Relaxed structures from a DFT study of the aqueous cleavage of the Si-N bond of Si(OH)3-N(SiH3)2 (a cluster model of silicon nitride) by water (helped by H2SO4); 3 further explicit waters, its parts already together

They can include metastable forms and fragments. Learned potentials proposed many of the starting structures.

The reactants' complex (19 H, 1 N, 11 O, 1 S and 3 Si atoms, singlet), relaxed in B3LYP-D4 in a continuum of water:
35
pbc="F F F"
O -1.381 -1.869 -0.762
Si -0.316 -0.682 -1.097
O 1.134 -0.967 -0.361
O -0.95 0.729 -0.512
N -0.063 -0.535 -2.777
Si -0.604 0.896 -3.632
Si 0.744 -1.797 -3.684
O 0.963 -1.393 2.289
O 2.848 0.992 0.191
S 2.037 2.061 1.047
O 1.561 1.352 2.248
O 3.008 3.094 1.328
O 0.917 2.506 0.211
O -0.906 1.853 3.337
O -1.696 -1.878 2.011
O -2.368 0.596 1.709
H -1.587 -2.035 0.187
H 1.106 -1.32 0.569
H -0.302 1.446 -0.277
H 0.055 2.12 -3.118
H -0.225 0.7 -5.053
H -2.074 1.066 -3.536
H -0.106 -2.247 -4.813
H 2.033 -1.312 -4.236
H 0.996 -2.935 -2.77
H 1.606 -1.922 2.787
H 1.204 -0.453 2.441
H 2.249 0.235 -0.092
H -1.913 0.704 0.815
H -1.08 2.807 3.36
H 0.007 1.754 2.973
H -0.748 -1.813 2.288
H -2.126 -2.518 2.598
H -1.799 1.149 2.39
H -2.225 -0.385 1.942

The products' complex (19 H, 1 N, 11 O, 1 S and 3 Si atoms, singlet), relaxed in B3LYP-D4 in a continuum of water:
35
pbc="F F F"
O -1.693 1.771 0.458
Si -0.252 2.241 1.028
O 0.78 2.376 -0.244
O 0.358 1.135 2.078
N 0.539 0.396 -2.245
Si -0.926 0.661 -3.305
Si 2.142 0.067 -3.051
O 1.738 -0.918 1.235
O -1.368 -2.259 1.262
S -1.316 -1.945 -0.193
O 0.14 -1.714 -0.567
O -1.841 -3.053 -0.991
O -2.051 -0.688 -0.475
O -1.395 -0.402 3.247
O -0.364 3.726 1.697
O 0.928 -2.847 2.712
H -1.813 0.831 0.147
H 1.686 2.695 -0.11
H -0.319 0.596 2.603
H -1.459 -0.678 -3.605
H -0.409 1.321 -4.522
H -1.858 1.526 -2.567
H 1.881 -0.992 -4.045
H 2.56 1.334 -3.68
H 3.059 -0.368 -1.981
H 1.563 -1.638 1.944
H 1.306 -0.069 1.58
H 0.658 1.205 -1.586
H 0.341 -0.424 -1.598
H 1.121 -1.222 0.458
H -2.266 0.015 3.327
H -0.788 3.826 2.563
H 0.752 -2.644 3.645
H 0.05 -2.798 2.265
H -1.485 -1.065 2.517

An intermediate (19 H, 1 N, 11 O, 1 S and 3 Si atoms, singlet), relaxed in B3LYP-D4 in a continuum of water:
35
pbc="F F F"
O -0.733 -0.488 -0.379
Si 0.51 -0.45 0.713
O 1.888 0.309 0.25
O 0.409 -1.285 2.136
N 1.189 -2.13 -0.09
Si -0.141 -3.219 -0.679
Si 2.403 -2.979 0.957
O -2.596 0.89 2.423
O 0.126 3.133 -2.395
S 0.527 3.586 -0.938
O 1.788 2.92 -0.602
O -0.556 3.119 -0.042
O 0.611 5.028 -1.019
O 0.05 0.595 -2.803
O -0.148 1.086 1.582
O -2.708 1.366 -0.29
H -1.501 0.135 -0.302
H 1.88 1.275 0.064
H -2.929 1.014 1.506
H -1.218 -3.235 0.323
H 0.464 -4.57 -0.774
H -0.57 -2.775 -2.016
H 1.662 -3.897 1.842
H 3.27 -3.749 0.036
H 3.2 -1.988 1.7
H -0.216 0.114 -1.985
H -2.862 -0.009 2.674
H 0.112 2.111 -2.514
H 0.224 -0.794 2.95
H 0.933 0.257 -3.022
H 1.694 -1.81 -0.929
H -1.062 0.977 2.015
H -0.238 1.905 1.009
H -2.115 2.141 -0.383
H -3.345 1.416 -1.019

An intermediate (19 H, 1 N, 11 O, 1 S and 3 Si atoms, singlet), relaxed in B3LYP-D4 in a continuum of water:
35
pbc="F F F"
O -1.731 -0.541 -0.225
Si -0.851 -0.276 1.194
O 0.591 0.522 1.082
O -1.19 -1.167 2.552
N 0.229 -1.928 0.594
Si -0.775 -3.198 -0.196
Si 1.302 -2.564 1.892
O 1.815 -0.545 -1.664
O -0.655 2.766 -2.035
S -0.675 3.517 -0.767
O 0.439 3.12 0.109
O -2.001 3.117 -0.013
O -0.777 4.945 -0.982
O -0.483 0.207 -2.386
O -1.843 1.115 1.578
O 2.77 1.861 -0.914
H -2.591 -0.092 -0.26
H 0.527 1.488 0.94
H 2.387 -0.949 -2.334
H -2.055 -3.33 0.522
H -0.023 -4.473 -0.081
H -0.944 -2.864 -1.622
H 0.544 -3.593 2.631
H 2.467 -3.189 1.224
H 1.753 -1.477 2.778
H -1.036 -0.15 -1.617
H 2.251 0.312 -1.396
H -0.508 1.215 -2.268
H -1.792 -0.763 3.194
H 0.488 -0.11 -2.178
H 0.842 -1.528 -0.14
H -1.69 1.515 2.447
H -1.911 2.291 0.601
H 1.984 2.368 -0.616
H 3.142 2.378 -1.644
